Relaxed structures: amorphous Zr50Bi39Nb11 oxide

A learned potential made each cell by melting and quenching, and DFT then relaxed it at 0 K.

A cell of the glass, with its volume free (Bi14Nb4O67Zr18), relaxed in r2SCAN+rVV10:
103
Lattice="11.3534 0 0 0 11.3534 0 0 0 11.3534" pbc="T T T"
O 8.199 4.322 0.148
Bi 6.036 5.05 0.16
O 9.23 0.092 0.257
O 3.789 6.811 0.275
O 3.908 10.648 0.499
Zr 7.961 2.012 0.576
O 10.025 2.598 0.582
Nb 9.943 4.598 0.641
Zr 4.038 2.457 0.726
O 6.097 2.915 0.663
O 6.091 8.954 0.722
O 6.832 0.26 0.82
O 8.596 9.011 1.345
O 1.353 9.489 1.271
O 9.756 6.39 1.458
O 2.513 1.166 1.55
O 1.361 5.923 1.701
O 3.486 4.186 1.8
O 0.14 0.53 1.894
Bi 7.372 7.453 2.024
Zr 5.419 10.635 1.951
O 4.91 1.354 2.34
Nb 2.149 10.772 2.319
Bi 0.952 2.53 2.519
O 10.219 4.198 2.549
Bi 10.387 9.816 2.648
O 8.009 2.369 2.782
Zr 11.013 6.139 3.079
Zr 2.959 5.653 3.213
O 6.088 8.889 3.168
O 3.757 10.11 3.153
O 4.945 6.406 3.568
O 6.674 11.215 3.659
O 2.596 7.562 3.795
O 10.878 7.983 3.771
O 1.086 10.506 3.833
Bi 6.202 1.937 3.934
O 8.192 7.943 4.02
O 1.119 5.03 4.059
O 2.212 2.073 4.206
Zr 8.99 3.62 4.223
O 9.168 10.628 4.245
O 6.953 4.229 4.443
Zr 4.377 8.393 4.37
O 10.98 2.789 4.533
Nb 7.455 9.654 4.591
O 9.593 5.563 4.701
O 3.469 4.6 5.035
Zr 5.492 5.358 5.284
Zr 1.519 3.557 5.433
Bi 1.15 8.494 5.582
O 5.858 9.54 5.631
Bi 10.484 0.887 5.743
O 8.697 2.275 5.774
O 3.198 9.46 5.775
Zr 8.874 7.12 5.931
O 4.377 7.114 6.063
O 6.945 6.464 6.153
O 8.351 9.151 6.312
Bi 2.578 0.281 6.603
O 0.926 1.998 6.763
O 10.712 7.456 6.77
O 0.843 10.404 6.805
O 1.251 4.845 6.985
O 5.158 4.87 7.311
O 2.179 7.541 7.433
Zr 3.989 8.601 7.525
O 6.494 2.253 7.639
Zr 3.058 5.654 7.659
O 9.55 0.696 7.781
O 4.354 10.684 7.831
Bi 6.83 10.33 7.859
O 3.249 3.372 7.984
O 8.625 6.472 7.972
Nb 8.419 2.226 8.069
O 6.014 8.417 8.121
O 9.472 3.665 8.202
Zr 6.572 6.332 8.289
Bi 10.775 5.847 8.408
Bi 10.412 9.477 8.359
O 2.317 0.734 8.84
Zr 5.156 3.221 8.798
O 4.404 6.817 8.823
Bi 1.422 2.741 8.881
O 8.442 9.684 9.306
O 6.552 4.566 9.432
O 2.059 5.583 9.432
O 10.896 7.698 9.556
O 3.251 9.09 9.608
Zr 3.956 11.147 9.841
O 8.006 1.84 9.872
O 5.912 10.341 9.92
O 4.567 1.692 10.142
O 0.259 10.121 10.149
O 6.62 7.023 10.33
O 4.244 4.218 10.607
Zr 4.886 8.05 10.57
Bi 1.328 8.333 10.689
O 11.316 4.921 10.81
Bi 11.13 0.786 11.128
Zr 7.728 10.08 11.142
O 2.069 3.042 11.15
Zr 2.328 5.082 11.337

A cell of the glass, with its volume free (Bi14Nb4O67Zr18), relaxed in r2SCAN+rVV10:
103
Lattice="11.2567 0 0 0 11.2567 0 0 0 11.2567" pbc="T T T"
O 1.149 2.68 0.037
O 0.503 10.552 0.136
O 2.934 8.623 0.165
O 4.858 10.347 0.344
Zr 10.402 2.535 0.401
O 7.004 8.876 0.368
Bi 10.453 6.035 0.456
O 0.293 7.875 0.559
O 2.377 4.904 0.856
O 3.875 1.811 1.111
Bi 5.944 2.612 1.111
O 7.103 0.504 1.246
Bi 10.257 9.594 1.29
Bi 3.686 7.066 1.497
Bi 2.34 10.391 1.488
O 9.723 0.957 1.66
O 6.873 6.027 1.701
Nb 6.184 10.003 1.664
Bi 2.193 3.065 1.971
O 10.756 3.541 2.272
O 5.406 8.306 2.515
O 0.512 10.274 2.732
O 2.788 8.65 2.808
O 4.126 3.8 3.015
Zr 8.393 0.894 3.105
O 7.791 10.083 3.065
O 6.719 2.179 3.241
O 5.175 10.821 3.16
Zr 6.497 6.671 3.594
O 1.667 4.759 3.913
Zr 4.183 9.352 4.118
O 2.755 11.06 4.117
O 4.568 6.231 4.205
Zr 10.703 3.709 4.314
O 8.949 2.688 4.483
O 9.487 0.048 4.603
Nb 3.587 4.539 4.627
O 7.26 5.051 4.606
O 8.099 7.418 4.594
Bi 0.502 10.824 4.778
O 9.987 5.44 5.047
Bi 4.1 1.175 5.105
Zr 6.968 3.084 5.085
O 5.721 8.344 5.107
Bi 8.013 9.453 5.185
O 0.179 1.988 5.253
O 10.302 8.895 5.271
Bi 0.984 6.322 5.367
O 2.743 2.98 5.515
O 5.099 3.8 5.638
O 3.147 8.713 5.801
O 6.987 1.196 6.019
O 3.07 5.839 6.232
Zr 8.176 5.992 6.348
O 4.885 10.729 6.315
O 0.604 4.408 6.374
Zr 4.519 7.296 6.487
O 2.624 0.748 6.742
Bi 9.459 1.239 6.792
Zr 1.352 2.422 6.929
O 6.228 6.302 6.882
O 1.013 9.507 6.965
O 7.355 3.866 7.131
Nb 10.637 8.627 7.118
O 8.717 7.906 7.282
O 0.13 6.838 7.4
Zr 3.052 10.101 7.452
Zr 6.081 0.529 7.788
O 0.239 0.896 7.794
O 10.027 3.144 7.808
O 9.578 10.296 7.808
O 4.901 2.09 7.922
Bi 5.304 4.268 7.977
O 9.074 5.476 8.165
O 4.154 8.352 8.233
Zr 11.002 4.91 8.279
O 7.848 1.554 8.605
O 1.491 3.592 8.677
O 4.52 10.772 8.872
Zr 8.381 3.57 9.12
O 10.741 8.711 9.194
O 1.907 10.294 9.213
O 7.005 10.323 9.184
O 6.741 7.739 9.275
Zr 8.49 8.748 9.293
O 3.082 5.966 9.435
Zr 11.152 10.866 9.371
O 6.786 4.737 9.83
Bi 1.565 7.95 9.855
Zr 5.274 9.055 9.937
O 10.064 1.225 10.122
O 3.972 3.506 10.101
O 0.572 5.805 10.064
Bi 3.784 1.283 10.163
Nb 2.389 4.501 10.188
O 10.019 4.147 10.289
O 5.892 1.434 10.416
Zr 7.987 0.649 10.514
O 9.207 10.205 10.603
O 8.877 7.108 10.697
Zr 6.884 6.459 10.974
O 5.018 7.204 11.021
O 8.196 2.623 11.15

A cell of the glass, with its volume free (Bi14Nb4O67Zr18), relaxed in r2SCAN+rVV10:
103
Lattice="11.516 0 0 0 11.516 0 0 0 11.516" pbc="T T T"
O 6.658 4.479 0.044
O 8.57 10.09 0.104
Zr 7.869 0.566 0.158
O 4.502 3.071 0.396
Bi 0.722 7.398 0.355
Bi 0.189 3.665 0.472
O 0.435 0.542 0.573
O 2.922 0.216 1.014
O 3.714 5.608 0.959
Zr 4.866 10.859 1.071
O 9.478 0.509 1.418
O 10.905 5.571 1.415
O 0.074 9.542 1.358
O 7.287 2.135 1.862
Zr 3.17 2.251 1.866
O 6.768 11.11 1.922
O 1.631 3.915 2.032
O 4.145 9.305 2.082
Bi 6.453 4.111 2.166
O 1.805 7.122 2.169
Zr 1.109 11.15 2.348
O 4.733 1.003 2.597
O 8.501 4.696 2.639
Zr 2.953 5.381 2.835
O 7.247 8.482 2.926
Bi 9.107 9.455 3.002
Bi 9.828 1.639 3.145
Nb 10.028 5.652 3.072
O 4.489 6.754 3.08
O 1.826 1.4 3.202
O 3.915 3.641 3.184
Nb 6.545 0.871 3.371
Zr 2.935 8.311 3.418
O 9.831 7.443 3.489
O 11.044 11.466 3.598
O 1.847 9.92 3.796
O 8.335 0.509 4.069
Zr 5.973 7.631 4.101
O 6.654 2.671 4.397
O 10.955 4.77 4.37
O 2.316 6.518 4.568
O 5.856 11.419 4.849
Bi 1.662 2.937 4.949
O 6.767 5.988 4.866
O 4.291 8.685 5.013
O 9.361 9.702 5.203
Bi 3.792 11.035 5.321
O 11.319 2.206 5.756
O 3.044 1.545 5.936
O 6.708 8.55 5.875
Bi 11.117 10.755 5.946
Nb 6.946 3.239 6.159
O 8.503 4.326 6.289
Bi 8.077 6.808 6.411
Bi 7.765 10.398 6.626
Bi 1.949 6.582 6.657
O 5.224 3.704 6.793
Bi 10.669 4.027 6.867
O 4.039 6.475 6.928
O 11.345 8.754 6.908
O 2.233 3.988 7.006
O 7.502 1.802 7.102
Zr 4.894 8.429 7.233
O 2.636 8.634 7.276
O 4.513 10.569 7.278
O 9.718 0.012 7.369
Zr 3.349 2.413 7.767
O 6.428 6.726 7.759
O 8.795 8.837 7.978
Zr 5.092 5.281 8.208
O 9.973 6.294 8.177
Nb 10.607 8.003 8.448
O 6.428 9.425 8.37
O 9.948 3.023 8.541
O 5.085 1.438 8.722
Zr 8.937 1.34 8.752
O 1.994 1.524 8.83
O 6.768 4.28 8.943
O 0.832 7.674 9.228
O 4.319 8.491 9.227
O 4.11 3.655 9.301
Zr 2.34 9.096 9.285
Zr 5.348 10.973 9.277
O 7.511 11.294 9.508
O 4.169 5.994 9.89
Zr 7.852 9.086 9.942
O 0.802 10.452 9.976
O 3.427 10.841 10.07
O 10.047 8.772 10.168
O 9.851 0.624 10.346
Zr 5.791 2.68 10.318
Bi 8.161 5.202 10.27
O 7.796 2.241 10.394
O 7.355 7.19 10.443
Zr 1.914 0.594 10.609
O 1.22 5.165 10.907
Zr 3.166 4.506 10.958
O 5.825 9.72 11.069
O 5.712 0.776 11.197
O 2.618 8.222 11.163
Bi 4.743 7.59 11.288
Zr 10.624 10.563 11.321
O 2.077 2.6 11.407

A cell of the glass, with its volume free (Bi14Nb4O67Zr18), relaxed in r2SCAN+rVV10:
103
Lattice="11.3423 0 0 0 11.3423 0 0 0 11.3423" pbc="T T T"
O 2.352 0.292 0.099
O 11.319 4.964 0.225
Zr 3.106 7.237 0.251
O 4.94 1.225 0.438
Nb 4.162 10.94 0.383
O 0.03 10.103 0.517
Bi 9.41 1.728 0.63
O 0.908 7.537 0.688
Zr 1.589 3.644 0.923
Zr 9.37 5.314 0.889
O 8.585 9.381 1.041
O 0.201 2.051 1.06
O 5.548 9.584 1.134
O 2.688 5.368 1.199
Nb 10.388 8.671 1.282
O 7.639 5.5 2.02
Bi 1.298 0.526 2.203
O 7.222 1.984 2.234
O 2.54 2.279 2.162
O 9.492 3.729 2.243
O 3.052 7.847 2.166
O 3.66 10.825 2.336
O 10.412 6.8 2.364
O 5.351 4.072 2.579
Zr 1.373 6.376 2.603
Bi 7.285 7.677 2.726
O 0.78 4.396 2.75
O 10.358 9.242 3.017
Zr 7.495 3.724 3.107
Zr 4.384 9.022 3.116
Bi 4.482 1.761 3.243
Bi 7.613 11.333 3.299
O 5.341 6.94 3.353
O 6.314 9.48 3.785
Zr 10.73 3.484 3.928
O 11.238 1.387 4.057
Nb 4.665 5.108 4.066
O 2.872 5.754 4.067
O 1.07 7.585 4.098
O 8.831 2.863 4.507
O 8.379 7.484 4.524
Zr 10.457 7.621 4.476
O 6.152 0.83 4.627
O 3.013 0.843 4.735
O 3.836 3.35 4.722
O 6.573 4.441 4.798
O 10.447 5.377 4.801
O 3.556 9.241 4.895
O 8.693 11.229 5.125
O 10.952 9.576 5.551
Zr 10.558 0.308 5.739
Zr 2.285 2.488 5.824
O 0.483 3.411 5.753
O 4.798 5.881 5.835
Bi 2.781 6.895 6.159
Bi 6.289 10.413 6.221
Zr 2.738 10.599 6.158
Bi 6.983 6.437 6.269
Bi 7.78 2.592 6.371
O 11.258 7.122 6.453
O 1.252 0.756 6.565
Zr 10.985 5.062 6.801
O 8.945 4.37 6.936
O 9.55 1.5 7.101
O 6.041 8.295 7.095
O 4.357 10.889 7.187
O 1.716 5.3 7.25
O 1.741 9.211 7.301
Nb 11.042 8.837 7.382
O 9.206 8.276 7.536
O 2.87 2.89 7.669
O 10.583 10.684 7.83
O 7.084 0.305 7.88
O 4.009 6.406 8.144
O 7.488 6.054 8.346
O 10.899 3.739 8.553
Zr 8.972 0.247 8.794
O 7.538 2.808 8.797
Zr 3.152 4.665 8.815
O 10.152 6.054 8.856
Bi 4.859 8.264 8.875
Bi 0.772 2.122 8.964
Zr 8.753 4.368 9.055
Zr 8.575 7.556 9.33
O 0.139 8.384 9.295
Bi 5.861 1.451 9.416
O 4.865 4.024 9.657
O 8.73 9.745 9.678
O 10.305 1.18 10.02
O 2.207 6.202 9.997
O 6.746 8.231 10.011
Bi 1.246 10.221 10.084
O 5.278 10.599 10.095
O 1.969 3.464 10.235
Zr 0.264 6.506 10.257
O 7.594 0.618 10.538
O 7.961 5.653 10.645
O 3.002 9.164 10.789
O 9.056 3.552 11.032
Zr 7.123 9.946 11.018
O 4.931 6.681 11.074
O 9.752 7.278 11.202
Bi 5.93 4.86 11.33

A cell of the glass, with its volume free (Bi14Nb4O67Zr18), relaxed in r2SCAN+rVV10:
103
Lattice="11.5865 0 0 0 11.5865 0 0 0 11.5865" pbc="T T T"
O 4.689 5.758 0.034
O 6.109 3.664 0.111
O 6.427 7.615 0.35
O 3.091 8.336 0.453
O 3.427 11.272 0.485
O 2.695 3.677 0.628
Zr 2.285 1.593 0.657
Zr 6.943 5.605 0.773
O 1.353 6.473 0.771
Bi 10.01 2.899 0.983
O 0.47 9.059 0.969
O 8.881 9.376 1.107
Zr 10.575 10.53 1.074
Nb 2.283 9.893 1.243
O 10.884 5.012 1.414
O 0.994 11.522 1.56
O 0.578 2.686 1.846
Zr 1.32 4.756 1.85
O 8.545 6.346 1.853
O 10.133 0.81 1.971
O 5.942 5.372 2.478
Bi 4.493 6.962 2.474
O 2.674 1.574 2.81
O 8.995 3.517 2.808
O 2.687 9.507 2.928
O 2.882 5.361 3.057
Bi 8.379 8.17 3.056
Zr 0.68 1.193 3.281
Zr 9.946 5.234 3.256
O 6.228 8.15 3.336
O 10.298 10.299 3.351
Bi 8.945 0.415 3.846
O 0.387 4.751 3.793
O 10.644 7.23 4.129
Bi 3.416 3.123 4.389
O 10.573 1.638 4.475
O 8.371 6.218 4.483
Bi 0.229 9.266 4.502
O 4.498 6.847 4.632
Bi 6.668 5.008 4.733
O 1.43 2.423 4.952
Bi 2.422 6.696 5.033
O 7.499 9.675 5.032
O 0.816 11.398 5.016
Zr 5.853 8.384 5.424
O 10.091 4.741 5.562
Zr 0.464 4.084 5.829
O 2.592 4.712 5.777
O 4.253 9.457 5.898
O 9.33 11.486 6.042
O 7.506 3.558 6.149
Zr 10.209 6.797 6.12
Zr 11.101 0.793 6.335
O 6.355 6.44 6.318
O 10.631 9.032 6.266
O 4.058 2.252 6.377
Bi 2.924 0.183 6.636
O 0.528 6.138 6.654
Zr 8.433 9.705 6.788
O 10.773 2.711 6.901
O 8.693 7.741 6.985
O 3.09 7.02 7.103
Zr 9.003 3.791 7.391
O 6.557 8.847 7.366
O 1.891 9.795 7.43
Bi 5.053 3.856 7.512
O 1.191 0.951 7.641
O 1.214 3.849 7.877
O 9.588 5.709 7.944
Bi 3.821 8.891 7.945
Zr 7.269 6.784 8.173
Zr 2.011 5.706 8.301
O 8.204 2.049 8.477
O 10.504 0.785 8.569
O 3.999 11.504 8.606
O 7.383 4.693 8.659
O 8.361 10.524 8.7
Zr 0.26 2.446 8.971
O 3.557 4.572 9.044
Bi 0.295 10.037 8.954
O 5.512 7.025 9.105
O 5.491 2.877 9.292
O 10.244 3.594 9.445
Nb 8.872 0.55 9.532
O 2.787 7.262 9.708
O 0.772 5.87 9.859
O 8.289 7.445 9.867
O 11.26 8.127 9.978
Bi 10.08 5.813 10.122
O 6.471 0.393 10.24
Zr 7.377 3.167 10.152
Nb 4.712 11.574 10.328
O 1.762 9.683 10.39
O 5.07 9.674 10.543
O 0.984 1.813 10.703
Zr 4.63 7.59 10.769
O 10.068 11.075 10.82
Zr 4.258 3.845 10.869
Nb 1.289 7.659 10.921
Bi 7.611 9.18 10.907
O 3.937 1.764 10.997
O 8.522 1.69 11.052
O 8.397 4.592 11.278
